Relaxed structures from a DFT study of these cases:
- a 2-atom Ni cluster on bare β-Mo2N(001)
- a single Ni adatom on bare β-Mo2N(001)
- a 3-atom Ni cluster on bare β-Mo2N(001)
- a 4-atom Ni cluster on bare β-Mo2N(001)
- a 5-atom Ni cluster on bare β-Mo2N(001)
- a 6-atom Ni cluster on bare β-Mo2N(001)

They can include metastable forms and reference structures, such as a clean host or a free molecule. Learned potentials proposed many of the starting structures, and made any amorphous part.

A slab (Mo64N32Ni3), relaxed in PBEsol with the first 48 atoms held:
99
Lattice="12.0144 0 0 0 12.0144 0 0 0 24.9" pbc="T T F"
Mo 3.004 0 2
Mo 9.011 0 2
Mo 0 3.004 2
Mo 6.007 3.004 2
Mo 3.004 6.007 2
Mo 9.011 6.007 2
Mo 0 9.011 2
Mo 6.007 9.011 2
N 4.505 1.502 2.11
N 10.513 1.502 2.11
N 1.502 4.505 2.11
N 7.509 4.505 2.11
N 4.505 7.509 2.11
N 10.513 7.509 2.11
N 1.502 10.513 2.11
N 7.509 10.513 2.11
Mo 0 0 2.221
Mo 6.007 0 2.221
Mo 3.004 3.004 2.221
Mo 9.011 3.004 2.221
Mo 0 6.007 2.221
Mo 6.007 6.007 2.221
Mo 3.004 9.011 2.221
Mo 9.011 9.011 2.221
Mo 1.502 1.502 3.975
Mo 7.509 1.502 3.975
Mo 4.505 4.505 3.975
Mo 10.513 4.505 3.975
Mo 1.502 7.509 3.975
Mo 7.509 7.509 3.975
Mo 4.505 10.513 3.975
Mo 10.513 10.513 3.975
N 3.004 0 4.085
N 9.011 0 4.085
N 0 3.004 4.085
N 6.007 3.004 4.085
N 3.004 6.007 4.085
N 9.011 6.007 4.085
N 0 9.011 4.085
N 6.007 9.011 4.085
Mo 4.505 1.502 4.196
Mo 10.513 1.502 4.196
Mo 1.502 4.505 4.196
Mo 7.509 4.505 4.196
Mo 4.505 7.509 4.196
Mo 10.513 7.509 4.196
Mo 1.502 10.513 4.196
Mo 7.509 10.513 4.196
N 1.495 7.511 6.048
N 4.503 10.52 6.048
Mo 12.01 0.005 6.146
N 1.505 1.513 6.055
N 7.522 1.487 6.052
Mo 9.052 2.963 6.14
N 4.515 4.516 6.079
N 10.527 4.492 6.052
N 7.499 7.5 6.079
Mo 2.942 9.073 6.084
N 10.502 10.51 6.054
Mo 2.991 0.019 6.242
Mo 3.009 3.029 6.163
Mo 6.036 2.976 6.247
Mo 0.008 6.008 6.152
Mo 5.986 6.028 6.217
Mo 9.039 5.979 6.247
Mo 8.985 9.005 6.163
Mo 11.995 9.024 6.242
Mo 6.006 12.007 6.153
Mo 0.006 2.988 6.259
Mo 2.985 5.973 6.272
Mo 6.042 9.03 6.272
Mo 9.027 12.009 6.259
Mo 4.514 1.506 7.945
Mo 10.533 1.482 7.946
Mo 7.606 4.408 7.927
Mo 10.508 7.5 7.944
Mo 1.479 10.535 7.931
Mo 1.505 1.487 8.026
Mo 7.529 1.476 8.026
Mo 1.507 4.502 8.014
Mo 10.539 4.486 8.026
Mo 1.469 7.483 8.038
Mo 4.345 7.669 8.03
Mo 4.531 10.546 8.038
Mo 7.513 10.507 8.014
Mo 10.528 10.509 8.026
Mo 4.532 4.377 8.081
Mo 7.638 7.482 8.081
N 2.905 9.109 8.214
N 6.012 0.032 8.297
N 12.008 0.007 8.32
N 2.984 2.941 8.314
N 9.085 2.93 8.325
N 6.232 5.782 8.293
N 11.983 6.002 8.297
N 9.074 9.03 8.314
Ni 3.131 6.009 9.289
Ni 6.005 8.883 9.287
Ni 5.47 6.544 9.729

A slab (Mo64N32Ni3), relaxed in PBEsol with the first 48 atoms held:
99
Lattice="12.0144 0 0 0 12.0144 0 0 0 24.9" pbc="T T F"
Mo 3.004 0 2
Mo 9.011 0 2
Mo 0 3.004 2
Mo 6.007 3.004 2
Mo 3.004 6.007 2
Mo 9.011 6.007 2
Mo 0 9.011 2
Mo 6.007 9.011 2
N 4.505 1.502 2.11
N 10.513 1.502 2.11
N 1.502 4.505 2.11
N 7.509 4.505 2.11
N 4.505 7.509 2.11
N 10.513 7.509 2.11
N 1.502 10.513 2.11
N 7.509 10.513 2.11
Mo 0 0 2.221
Mo 6.007 0 2.221
Mo 3.004 3.004 2.221
Mo 9.011 3.004 2.221
Mo 0 6.007 2.221
Mo 6.007 6.007 2.221
Mo 3.004 9.011 2.221
Mo 9.011 9.011 2.221
Mo 1.502 1.502 3.975
Mo 7.509 1.502 3.975
Mo 4.505 4.505 3.975
Mo 10.513 4.505 3.975
Mo 1.502 7.509 3.975
Mo 7.509 7.509 3.975
Mo 4.505 10.513 3.975
Mo 10.513 10.513 3.975
N 3.004 0 4.085
N 9.011 0 4.085
N 0 3.004 4.085
N 6.007 3.004 4.085
N 3.004 6.007 4.085
N 9.011 6.007 4.085
N 0 9.011 4.085
N 6.007 9.011 4.085
Mo 4.505 1.502 4.196
Mo 10.513 1.502 4.196
Mo 1.502 4.505 4.196
Mo 7.509 4.505 4.196
Mo 4.505 7.509 4.196
Mo 10.513 7.509 4.196
Mo 1.502 10.513 4.196
Mo 7.509 10.513 4.196
N 4.51 4.496 6.047
N 7.517 7.506 6.049
Mo 11.977 0.039 6.138
N 1.489 1.519 6.055
N 7.507 1.49 6.055
Mo 9.014 3.001 6.145
N 10.524 4.508 6.055
Mo 6.062 5.951 6.079
N 1.514 7.514 6.082
N 4.497 10.501 6.08
N 10.497 10.526 6.054
Mo 2.974 0.029 6.248
Mo 3.004 3.011 6.156
Mo 6.024 2.984 6.241
Mo 0.031 6.011 6.166
Mo 9.027 5.991 6.241
Mo 3.03 8.982 6.218
Mo 9.003 9.011 6.156
Mo 11.986 9.045 6.246
Mo 6.003 11.986 6.164
Mo 9.003 0.014 6.26
Mo 12.002 3.014 6.261
Mo 2.972 5.985 6.283
Mo 6.028 9.046 6.273
Mo 4.499 1.495 7.938
Mo 10.494 1.521 7.939
Mo 7.534 4.482 7.924
Mo 10.515 7.516 7.937
Mo 1.405 10.611 7.919
Mo 1.486 1.529 8.027
Mo 7.508 1.515 8.026
Mo 1.492 4.51 8.01
Mo 4.478 4.458 8.036
Mo 10.496 4.51 8.026
Mo 4.677 7.355 8.032
Mo 7.549 7.542 8.037
Mo 7.498 10.515 8.007
Mo 10.483 10.531 8.027
Mo 1.354 7.557 8.083
Mo 4.471 10.643 8.082
N 6.108 5.907 8.207
N 6.026 0.062 8.317
N 11.94 0.074 8.323
N 2.998 2.97 8.305
N 9.019 2.995 8.32
N 11.949 5.99 8.318
N 9.043 9.018 8.305
N 2.779 9.236 8.293
Ni 2.998 6.142 9.232
Ni 5.868 9.011 9.284
Ni 3.528 8.47 9.727

A slab (Mo64N32Ni3), relaxed in PBEsol with the first 48 atoms held:
99
Lattice="12.0144 0 0 0 12.0144 0 0 0 24.9" pbc="T T F"
Mo 3.004 0 2
Mo 9.011 0 2
Mo 0 3.004 2
Mo 6.007 3.004 2
Mo 3.004 6.007 2
Mo 9.011 6.007 2
Mo 0 9.011 2
Mo 6.007 9.011 2
N 4.505 1.502 2.11
N 10.513 1.502 2.11
N 1.502 4.505 2.11
N 7.509 4.505 2.11
N 4.505 7.509 2.11
N 10.513 7.509 2.11
N 1.502 10.513 2.11
N 7.509 10.513 2.11
Mo 0 0 2.221
Mo 6.007 0 2.221
Mo 3.004 3.004 2.221
Mo 9.011 3.004 2.221
Mo 0 6.007 2.221
Mo 6.007 6.007 2.221
Mo 3.004 9.011 2.221
Mo 9.011 9.011 2.221
Mo 1.502 1.502 3.975
Mo 7.509 1.502 3.975
Mo 4.505 4.505 3.975
Mo 10.513 4.505 3.975
Mo 1.502 7.509 3.975
Mo 7.509 7.509 3.975
Mo 4.505 10.513 3.975
Mo 10.513 10.513 3.975
N 3.004 0 4.085
N 9.011 0 4.085
N 0 3.004 4.085
N 6.007 3.004 4.085
N 3.004 6.007 4.085
N 9.011 6.007 4.085
N 0 9.011 4.085
N 6.007 9.011 4.085
Mo 4.505 1.502 4.196
Mo 10.513 1.502 4.196
Mo 1.502 4.505 4.196
Mo 7.509 4.505 4.196
Mo 4.505 7.509 4.196
Mo 10.513 7.509 4.196
Mo 1.502 10.513 4.196
Mo 7.509 10.513 4.196
N 1.498 1.498 6.047
Mo 6.015 -0.001 6.15
N 7.505 1.494 6.058
N 4.505 4.505 6.088
N 10.509 4.498 6.052
Mo -0.001 6.016 6.15
Mo 6.036 6.039 6.119
N 1.494 7.505 6.057
N 7.519 7.519 6.054
Mo 9.017 9.016 6.14
N 4.497 10.51 6.052
N 10.511 10.511 6.055
Mo 12.005 12.005 6.143
Mo 3.003 3.004 6.2
Mo 9.005 2.994 6.155
Mo 11.983 2.964 6.246
Mo 9.034 6.018 6.248
Mo 2.995 9.004 6.155
Mo 6.017 9.034 6.25
Mo 2.964 11.985 6.245
Mo 6.01 2.992 6.282
Mo 2.994 6.011 6.289
Mo 11.992 9.007 6.253
Mo 9.006 11.992 6.253
Mo 10.485 1.482 7.934
Mo 10.508 7.5 7.936
Mo 1.482 10.485 7.934
Mo 7.5 10.508 7.936
Mo 1.4 1.401 8.018
Mo 4.442 1.412 8.019
Mo 1.407 4.439 8.02
Mo 7.583 4.509 7.998
Mo 10.536 4.495 8.023
Mo 4.514 7.585 7.999
Mo 7.567 7.566 8.021
Mo 4.496 10.537 8.023
Mo 10.495 10.494 8.026
Mo 7.528 1.494 8.053
Mo 4.77 4.754 8.084
Mo 1.489 7.533 8.052
N 2.828 2.827 8.269
N 9.056 2.992 8.298
N 11.968 6.034 8.292
N 6.156 6.155 8.291
N 9.034 9.034 8.33
N 2.992 9.056 8.298
N 6.035 11.968 8.292
N 11.953 11.954 8.322
Ni 5.872 2.964 9.203
Ni 2.974 5.878 9.172
Ni 3.554 3.565 9.719

A slab (Mo64N32Ni3), relaxed in PBEsol with the first 48 atoms held:
99
Lattice="12.0144 0 0 0 12.0144 0 0 0 24.9" pbc="T T F"
Mo 3.004 0 2
Mo 9.011 0 2
Mo 0 3.004 2
Mo 6.007 3.004 2
Mo 3.004 6.007 2
Mo 9.011 6.007 2
Mo 0 9.011 2
Mo 6.007 9.011 2
N 4.505 1.502 2.11
N 10.513 1.502 2.11
N 1.502 4.505 2.11
N 7.509 4.505 2.11
N 4.505 7.509 2.11
N 10.513 7.509 2.11
N 1.502 10.513 2.11
N 7.509 10.513 2.11
Mo 0 0 2.221
Mo 6.007 0 2.221
Mo 3.004 3.004 2.221
Mo 9.011 3.004 2.221
Mo 0 6.007 2.221
Mo 6.007 6.007 2.221
Mo 3.004 9.011 2.221
Mo 9.011 9.011 2.221
Mo 1.502 1.502 3.975
Mo 7.509 1.502 3.975
Mo 4.505 4.505 3.975
Mo 10.513 4.505 3.975
Mo 1.502 7.509 3.975
Mo 7.509 7.509 3.975
Mo 4.505 10.513 3.975
Mo 10.513 10.513 3.975
N 3.004 0 4.085
N 9.011 0 4.085
N 0 3.004 4.085
N 6.007 3.004 4.085
N 3.004 6.007 4.085
N 9.011 6.007 4.085
N 0 9.011 4.085
N 6.007 9.011 4.085
Mo 4.505 1.502 4.196
Mo 10.513 1.502 4.196
Mo 1.502 4.505 4.196
Mo 7.509 4.505 4.196
Mo 4.505 7.509 4.196
Mo 10.513 7.509 4.196
Mo 1.502 10.513 4.196
Mo 7.509 10.513 4.196
N 7.493 1.515 6.039
N 10.507 4.516 6.045
N 1.516 7.499 6.039
N 7.5 7.521 6.047
N 4.521 10.503 6.045
Mo 6.005 0.009 6.145
N 1.485 1.476 6.102
Mo 8.935 3.082 6.081
N 4.488 4.512 6.057
Mo 5.993 6.029 6.136
Mo 12.011 6 6.147
Mo 3.044 8.985 6.109
Mo 9.01 9.034 6.143
N 10.515 10.517 6.122
Mo 2.977 3.031 6.155
Mo 6.009 3.044 6.228
Mo 8.993 6.021 6.233
Mo 0.017 8.958 6.225
Mo 3.032 11.995 6.228
Mo 0.052 3.026 6.275
Mo 3.03 6.027 6.252
Mo 5.995 8.991 6.258
Mo 8.972 11.964 6.281
Mo 11.996 11.993 6.269
Mo 4.579 1.527 7.928
Mo 10.342 1.663 7.916
Mo 7.487 4.539 7.924
Mo 10.495 7.437 7.923
Mo 4.509 7.52 7.938
Mo 7.476 1.497 8.025
Mo 1.524 4.511 8.005
Mo 4.565 4.537 8.028
Mo 10.544 4.544 8.028
Mo 1.528 7.469 8.007
Mo 7.497 7.477 8.015
Mo 1.508 10.411 8.027
Mo 4.507 10.539 8.018
Mo 7.49 10.498 7.996
Mo 1.867 1.523 8.076
N 8.9 3.126 8.233
Mo 10.596 10.187 8.19
N 5.986 0.002 8.303
N 3.158 3.1 8.346
N 0.02 6.034 8.299
N 6.003 6.04 8.328
N 8.944 8.912 8.295
N 3.052 8.983 8.279
Ni 0.062 2.739 9.045
Ni 9.245 11.934 9.02
Ni 11.971 0.27 9.059
N 0.106 10.462 9.318

A slab (Mo64N32Ni3, net moment 0.2 μB), relaxed in r2SCAN+rVV10 with the first 48 atoms held:
99
Lattice="12.0144 0 0 0 12.0144 0 0 0 24.9" pbc="T T F"
Mo 3.004 0 2
Mo 9.011 0 2
Mo 0 3.004 2
Mo 6.007 3.004 2
Mo 3.004 6.007 2
Mo 9.011 6.007 2
Mo 0 9.011 2
Mo 6.007 9.011 2
N 4.505 1.502 2.11
N 10.513 1.502 2.11
N 1.502 4.505 2.11
N 7.509 4.505 2.11
N 4.505 7.509 2.11
N 10.513 7.509 2.11
N 1.502 10.513 2.11
N 7.509 10.513 2.11
Mo 0 0 2.221
Mo 6.007 0 2.221
Mo 3.004 3.004 2.221
Mo 9.011 3.004 2.221
Mo 0 6.007 2.221
Mo 6.007 6.007 2.221
Mo 3.004 9.011 2.221
Mo 9.011 9.011 2.221
Mo 1.502 1.502 3.975
Mo 7.509 1.502 3.975
Mo 4.505 4.505 3.975
Mo 10.513 4.505 3.975
Mo 1.502 7.509 3.975
Mo 7.509 7.509 3.975
Mo 4.505 10.513 3.975
Mo 10.513 10.513 3.975
N 3.004 0 4.085
N 9.011 0 4.085
N 0 3.004 4.085
N 6.007 3.004 4.085
N 3.004 6.007 4.085
N 9.011 6.007 4.085
N 0 9.011 4.085
N 6.007 9.011 4.085
Mo 4.505 1.502 4.196
Mo 10.513 1.502 4.196
Mo 1.502 4.505 4.196
Mo 7.509 4.505 4.196
Mo 4.505 7.509 4.196
Mo 10.513 7.509 4.196
Mo 1.502 10.513 4.196
Mo 7.509 10.513 4.196
N 1.488 1.521 6.071
N 7.503 1.487 6.071
N 4.507 4.5 6.062
N 10.524 4.508 6.071
Mo 6.056 5.96 6.051
N 1.513 7.516 6.095
N 7.513 7.505 6.062
N 4.495 10.498 6.095
N 10.491 10.523 6.072
Mo 11.972 0.043 6.156
Mo 3.008 3.017 6.179
Mo 9.016 2.998 6.163
Mo 0.033 6.014 6.184
Mo 3.036 8.979 6.226
Mo 8.997 9.008 6.18
Mo 6.001 11.98 6.184
Mo 2.968 0.026 6.276
Mo 9.004 0.016 6.292
Mo 6.024 2.986 6.267
Mo 11.995 3.008 6.293
Mo 2.969 5.982 6.312
Mo 9.027 5.989 6.268
Mo 6.032 9.045 6.313
Mo 11.985 9.044 6.277
Mo 7.525 4.49 7.932
Mo 1.408 10.604 7.937
Mo 4.495 1.49 7.959
Mo 10.495 1.519 7.963
Mo 1.488 4.511 8.033
Mo 10.525 7.518 7.959
Mo 7.502 10.526 8.035
Mo 1.483 1.52 8.059
Mo 7.506 1.528 8.056
Mo 4.453 4.431 8.069
Mo 10.485 4.51 8.056
Mo 4.667 7.348 8.054
Mo 1.352 7.544 8.111
Mo 7.578 7.562 8.069
Mo 10.491 10.534 8.059
Mo 4.468 10.667 8.112
N 6.1 5.912 8.183
N 2.785 9.228 8.315
N 6.034 0.072 8.362
N 11.944 0.07 8.373
N 2.985 2.955 8.356
N 9.016 2.997 8.367
N 11.944 5.979 8.363
N 9.06 9.027 8.356
Ni 3.01 6.148 9.283
Ni 5.865 9.008 9.278
Ni 3.538 8.476 9.758

A slab (Mo64N32Ni3), relaxed in RPBE with the first 48 atoms held:
99
Lattice="12.0144 0 0 0 12.0144 0 0 0 24.9" pbc="T T F"
Mo 3.004 0 2
Mo 9.011 0 2
Mo 0 3.004 2
Mo 6.007 3.004 2
Mo 3.004 6.007 2
Mo 9.011 6.007 2
Mo 0 9.011 2
Mo 6.007 9.011 2
N 4.505 1.502 2.11
N 10.513 1.502 2.11
N 1.502 4.505 2.11
N 7.509 4.505 2.11
N 4.505 7.509 2.11
N 10.513 7.509 2.11
N 1.502 10.513 2.11
N 7.509 10.513 2.11
Mo 0 0 2.221
Mo 6.007 0 2.221
Mo 3.004 3.004 2.221
Mo 9.011 3.004 2.221
Mo 0 6.007 2.221
Mo 6.007 6.007 2.221
Mo 3.004 9.011 2.221
Mo 9.011 9.011 2.221
Mo 1.502 1.502 3.975
Mo 7.509 1.502 3.975
Mo 4.505 4.505 3.975
Mo 10.513 4.505 3.975
Mo 1.502 7.509 3.975
Mo 7.509 7.509 3.975
Mo 4.505 10.513 3.975
Mo 10.513 10.513 3.975
N 3.004 0 4.085
N 9.011 0 4.085
N 0 3.004 4.085
N 6.007 3.004 4.085
N 3.004 6.007 4.085
N 9.011 6.007 4.085
N 0 9.011 4.085
N 6.007 9.011 4.085
Mo 4.505 1.502 4.196
Mo 10.513 1.502 4.196
Mo 1.502 4.505 4.196
Mo 7.509 4.505 4.196
Mo 4.505 7.509 4.196
Mo 10.513 7.509 4.196
Mo 1.502 10.513 4.196
Mo 7.509 10.513 4.196
N 1.492 1.512 6.119
N 7.506 1.495 6.123
N 4.503 4.503 6.121
N 10.52 4.508 6.124
N 1.509 7.518 6.149
N 7.511 7.512 6.121
N 4.496 10.506 6.149
N 10.502 10.523 6.119
Mo 11.988 0.026 6.232
Mo 3.002 3.012 6.246
Mo 9.015 2.999 6.238
Mo 6.041 5.973 6.19
Mo 9.002 9.012 6.246
Mo 2.983 0.012 6.345
Mo 9.015 0.018 6.341
Mo 6.016 2.99 6.336
Mo 11.996 3 6.341
Mo 0.021 6.014 6.256
Mo 2.968 5.982 6.328
Mo 9.024 5.999 6.336
Mo 3.03 8.985 6.283
Mo 6.033 9.047 6.328
Mo 12.003 9.031 6.344
Mo 6 11.994 6.256
Mo 7.518 4.496 8.049
Mo 1.449 10.567 8.048
Mo 1.485 1.518 8.128
Mo 4.498 1.493 8.056
Mo 7.511 1.514 8.131
Mo 10.501 1.514 8.066
Mo 1.531 4.535 8.123
Mo 10.501 4.503 8.131
Mo 10.521 7.517 8.056
Mo 7.479 10.483 8.123
Mo 10.498 10.529 8.128
Mo 4.462 4.519 8.151
Mo 4.579 7.435 8.187
Mo 1.452 7.465 8.194
Mo 7.496 7.552 8.151
Mo 4.55 10.562 8.194
N 3.003 2.97 8.449
N 6.073 5.942 8.367
N 9.045 9.011 8.449
N 2.849 9.166 8.427
N 11.965 0.05 8.483
N 6.032 0.058 8.472
N 9.018 2.997 8.476
N 11.956 5.982 8.471
Ni 3.04 6.125 9.669
Ni 5.891 8.975 9.668
Ni 3.493 8.524 10.05

A slab (Mo64N32Ni4), relaxed in PBEsol with the first 48 atoms held:
100
Lattice="12.0144 0 0 0 12.0144 0 0 0 24.9" pbc="T T F"
Mo 3.004 0 2
Mo 9.011 0 2
Mo 0 3.004 2
Mo 6.007 3.004 2
Mo 3.004 6.007 2
Mo 9.011 6.007 2
Mo 0 9.011 2
Mo 6.007 9.011 2
N 4.505 1.502 2.11
N 10.513 1.502 2.11
N 1.502 4.505 2.11
N 7.509 4.505 2.11
N 4.505 7.509 2.11
N 10.513 7.509 2.11
N 1.502 10.513 2.11
N 7.509 10.513 2.11
Mo 0 0 2.221
Mo 6.007 0 2.221
Mo 3.004 3.004 2.221
Mo 9.011 3.004 2.221
Mo 0 6.007 2.221
Mo 6.007 6.007 2.221
Mo 3.004 9.011 2.221
Mo 9.011 9.011 2.221
Mo 1.502 1.502 3.975
Mo 7.509 1.502 3.975
Mo 4.505 4.505 3.975
Mo 10.513 4.505 3.975
Mo 1.502 7.509 3.975
Mo 7.509 7.509 3.975
Mo 4.505 10.513 3.975
Mo 10.513 10.513 3.975
N 3.004 0 4.085
N 9.011 0 4.085
N 0 3.004 4.085
N 6.007 3.004 4.085
N 3.004 6.007 4.085
N 9.011 6.007 4.085
N 0 9.011 4.085
N 6.007 9.011 4.085
Mo 4.505 1.502 4.196
Mo 10.513 1.502 4.196
Mo 1.502 4.505 4.196
Mo 7.509 4.505 4.196
Mo 4.505 7.509 4.196
Mo 10.513 7.509 4.196
Mo 1.502 10.513 4.196
Mo 7.509 10.513 4.196
Mo 5.967 0.041 6.132
N 1.492 1.508 6.055
N 7.504 1.504 6.064
Mo 2.986 3.022 6.149
N 4.499 4.515 6.055
N 10.519 4.496 6.055
Mo 0.018 5.989 6.149
N 1.511 7.503 6.055
N 7.514 7.507 6.064
Mo 9.051 8.97 6.132
N 4.503 10.518 6.064
N 10.515 10.507 6.064
Mo 9.073 0.062 6.242
Mo 9.006 2.992 6.163
Mo 6.012 6.019 6.163
Mo 5.946 8.949 6.243
Mo 3.015 9.015 6.163
Mo 12.003 12.01 6.163
Mo 2.982 0.013 6.255
Mo 0.016 3.02 6.259
Mo 5.995 3.026 6.255
Mo 2.988 5.991 6.259
Mo 9.024 5.985 6.255
Mo 0.022 8.998 6.255
Mo 7.51 10.513 7.827
Mo 4.469 1.538 7.944
Mo 10.549 7.473 7.944
Mo 1.505 1.507 8.028
Mo 10.494 1.484 8.025
Mo 1.502 4.505 7.952
Mo 4.5 4.502 8.028
Mo 7.509 4.505 7.953
Mo 10.518 4.509 8.028
Mo 1.498 7.504 8.028
Mo 4.523 7.527 8.025
Mo 1.502 10.512 7.953
Mo 7.532 1.536 8.068
Mo 7.487 7.474 8.068
Mo 4.471 10.49 8.068
Mo 10.547 10.536 8.068
N 0.046 0.012 8.308
N 5.888 0.119 8.288
N 2.973 3.034 8.324
N 9.023 3.05 8.308
N 0.031 5.977 8.324
N 5.996 5.961 8.308
N 9.13 8.892 8.288
N 2.957 8.999 8.308
Ni 6.07 9.073 9.362
Ni 8.947 11.951 9.365
Ni 8.377 9.642 9.85
Ni 6.639 11.38 9.85

A slab (Mo64N32Ni4), relaxed in PBEsol with the first 48 atoms held:
100
Lattice="12.0144 0 0 0 12.0144 0 0 0 24.9" pbc="T T F"
Mo 3.004 0 2
Mo 9.011 0 2
Mo 0 3.004 2
Mo 6.007 3.004 2
Mo 3.004 6.007 2
Mo 9.011 6.007 2
Mo 0 9.011 2
Mo 6.007 9.011 2
N 4.505 1.502 2.11
N 10.513 1.502 2.11
N 1.502 4.505 2.11
N 7.509 4.505 2.11
N 4.505 7.509 2.11
N 10.513 7.509 2.11
N 1.502 10.513 2.11
N 7.509 10.513 2.11
Mo 0 0 2.221
Mo 6.007 0 2.221
Mo 3.004 3.004 2.221
Mo 9.011 3.004 2.221
Mo 0 6.007 2.221
Mo 6.007 6.007 2.221
Mo 3.004 9.011 2.221
Mo 9.011 9.011 2.221
Mo 1.502 1.502 3.975
Mo 7.509 1.502 3.975
Mo 4.505 4.505 3.975
Mo 10.513 4.505 3.975
Mo 1.502 7.509 3.975
Mo 7.509 7.509 3.975
Mo 4.505 10.513 3.975
Mo 10.513 10.513 3.975
N 3.004 0 4.085
N 9.011 0 4.085
N 0 3.004 4.085
N 6.007 3.004 4.085
N 3.004 6.007 4.085
N 9.011 6.007 4.085
N 0 9.011 4.085
N 6.007 9.011 4.085
Mo 4.505 1.502 4.196
Mo 10.513 1.502 4.196
Mo 1.502 4.505 4.196
Mo 7.509 4.505 4.196
Mo 4.505 7.509 4.196
Mo 10.513 7.509 4.196
Mo 1.502 10.513 4.196
Mo 7.509 10.513 4.196
N 1.497 1.5 6.05
N 10.521 4.495 6.046
N 1.493 7.518 6.048
N 7.519 1.496 6.064
Mo 2.993 2.994 6.138
N 4.506 4.504 6.082
Mo 0.002 6.013 6.142
Mo 5.998 6.014 6.107
N 7.521 7.511 6.05
Mo 2.962 9.048 6.121
N 4.508 10.513 6.058
N 10.512 10.514 6.051
Mo -0.001 12.012 6.14
Mo 9.035 2.966 6.152
Mo 2.969 5.98 6.244
Mo 9.054 6.026 6.232
Mo 6.056 9.043 6.236
Mo 9.003 9.014 6.162
Mo 12.011 9.03 6.25
Mo 2.987 12.002 6.248
Mo 6.014 12.011 6.156
Mo 9.036 0.003 6.256
Mo 6.011 2.985 6.254
Mo 11.994 2.98 6.252
Mo 10.527 1.489 7.949
Mo 10.516 7.504 7.943
Mo 1.505 10.521 7.945
Mo 1.484 1.47 8.019
Mo 4.527 1.478 8.004
Mo 1.468 4.518 8.002
Mo 7.596 4.507 7.971
Mo 10.495 4.505 8.017
Mo 1.523 7.486 8.039
Mo 4.549 10.467 8.047
Mo 7.492 10.498 8.006
Mo 10.528 10.53 8.022
Mo 7.492 1.523 8.057
Mo 4.352 4.325 8.099
N 6.22 6.018 8.117
Mo 4.491 7.602 8.054
Mo 7.608 7.586 8.05
N 2.913 2.912 8.293
N 9.086 2.949 8.303
N 11.978 6.015 8.277
N 2.95 9.061 8.25
N 9.096 9.06 8.32
N 6.016 12.005 8.28
N 12.013 12.006 8.321
Ni 3.111 6.012 9.305
Ni 6.044 3.229 9.359
Ni 5.965 8.782 9.488
Ni 5.455 5.908 9.731

A slab (Mo64N32Ni4, net moment 0.7 μB), relaxed in PBEsol with the first 48 atoms held:
100
Lattice="12.0144 0 0 0 12.0144 0 0 0 24.9" pbc="T T F"
Mo 3.004 0 2
Mo 9.011 0 2
Mo 0 3.004 2
Mo 6.007 3.004 2
Mo 3.004 6.007 2
Mo 9.011 6.007 2
Mo 0 9.011 2
Mo 6.007 9.011 2
N 4.505 1.502 2.11
N 10.513 1.502 2.11
N 1.502 4.505 2.11
N 7.509 4.505 2.11
N 4.505 7.509 2.11
N 10.513 7.509 2.11
N 1.502 10.513 2.11
N 7.509 10.513 2.11
Mo 0 0 2.221
Mo 6.007 0 2.221
Mo 3.004 3.004 2.221
Mo 9.011 3.004 2.221
Mo 0 6.007 2.221
Mo 6.007 6.007 2.221
Mo 3.004 9.011 2.221
Mo 9.011 9.011 2.221
Mo 1.502 1.502 3.975
Mo 7.509 1.502 3.975
Mo 4.505 4.505 3.975
Mo 10.513 4.505 3.975
Mo 1.502 7.509 3.975
Mo 7.509 7.509 3.975
Mo 4.505 10.513 3.975
Mo 10.513 10.513 3.975
N 3.004 0 4.085
N 9.011 0 4.085
N 0 3.004 4.085
N 6.007 3.004 4.085
N 3.004 6.007 4.085
N 9.011 6.007 4.085
N 0 9.011 4.085
N 6.007 9.011 4.085
Mo 4.505 1.502 4.196
Mo 10.513 1.502 4.196
Mo 1.502 4.505 4.196
Mo 7.509 4.505 4.196
Mo 4.505 7.509 4.196
Mo 10.513 7.509 4.196
Mo 1.502 10.513 4.196
Mo 7.509 10.513 4.196
Mo 5.991 0.023 6.135
N 1.498 1.501 6.059
N 7.506 1.499 6.068
N 4.501 4.513 6.06
N 10.512 4.502 6.059
N 1.51 7.504 6.06
N 7.511 7.509 6.06
Mo 9.033 8.995 6.136
N 4.505 10.514 6.059
N 10.509 10.509 6.068
Mo 2.994 3.017 6.155
Mo 9.007 2.997 6.164
Mo 0.014 5.997 6.155
Mo 6.012 6.014 6.168
Mo 3.01 9.015 6.168
Mo 5.961 8.964 6.238
Mo 12.008 12.01 6.163
Mo 9.05 0.04 6.276
Mo 0.023 3.026 6.255
Mo 5.992 3.021 6.259
Mo 3.004 6.007 6.273
Mo 9.008 6.003 6.265
Mo 0.018 8.996 6.259
Mo 3 12.012 6.265
Mo 7.466 10.472 7.825
Mo 4.471 1.535 7.949
Mo 1.497 4.501 7.947
Mo 7.499 4.508 7.948
Mo 10.546 7.473 7.949
Mo 1.504 10.502 7.949
Mo 1.514 1.507 8.031
Mo 10.518 1.506 8.019
Mo 4.505 4.498 8.034
Mo 10.518 4.517 8.031
Mo 1.495 7.509 8.034
Mo 4.5 7.504 7.952
Mo 7.478 7.501 8.044
Mo 4.496 10.481 8.043
Mo 7.528 1.582 8.073
Mo 10.592 10.53 8.073
N 0.063 0.013 8.307
N 5.882 0.085 8.291
N 2.981 3.033 8.328
N 9.023 3.066 8.307
N 0.03 5.984 8.328
N 5.986 5.995 8.327
N 9.097 8.884 8.292
N 2.992 8.99 8.327
Ni 9.045 0.034 9.319
Ni 8.534 9.743 9.841
Ni 6.74 11.542 9.842
Ni 8.403 11.405 11.386
